Relaxed surfaces of V5S8 (C2/m)

Miller indices refer to the conventional cell with roughly a = 11.4 Å, b = 6.7 Å, c = 8.0 Å, beta = 133.8°. A slab's termination, or an adsorbate's site, needn't be the most stable one. Unless it was free, the lattice is the bulk crystal's, which may come from another functional.

A (001) slab (32 S and 20 V atoms), relaxed in r2SCAN with the first 20 atoms held:
52
Lattice="6.5982 0 0 0.3116 11.8211 0 0 0 27.9767" pbc="T T F"
S 6.144 2.395 12.049
S 3.001 8.306 12.049
S 1.332 5.246 12.074
S 4.786 11.156 12.074
S 3.059 2.203 12.938
S 6.513 8.114 12.938
S 4.505 5.364 13.074
S 1.361 11.274 13.074
V 5.033 3.281 13.997
V 6.581 5.86 13.98
V 1.89 9.192 13.997
V 3.437 11.77 13.98
S 0.511 3.777 14.902
S 3.966 9.688 14.902
S 5.101 1.027 15.039
S 1.957 6.938 15.039
S 2.015 0.835 15.927
S 3.684 3.895 15.903
S 5.47 6.746 15.927
S 0.541 9.806 15.903
S 3.751 1.876 7.009
V 3.563 0.217 8.589
V 5.031 2.641 8.636
S 0.324 3.77 9.125
S 3.876 9.851 9.123
S 5.635 0.625 9.365
S 2.039 0.853 10.094
S 3.753 3.746 10.114
S 5.505 6.779 10.057
S 0.726 9.455 10.099
V 4.217 1.476 11.018
V 5.131 8.961 11.042
V 1.634 3.054 11.119
V 0.916 7.375 11.075
V 5.77 4.72 11.195
V 2.61 10.534 11.231
V 5.861 4.518 16.745
V 2.701 10.331 16.782
V 6.525 0.177 16.858
V 3.34 6.091 16.935
V 0.957 7.676 16.901
V 3.942 1.754 16.959
S 6.12 2.378 17.883
S 1.146 5.597 17.879
S 2.965 8.273 17.919
S 4.717 11.305 17.863
S 2.524 2.606 18.612
S 4.595 5.201 18.854
S 1.549 11.282 18.852
V 3.129 0.59 19.341
V 4.596 3.014 19.388
S 4.409 1.354 20.967
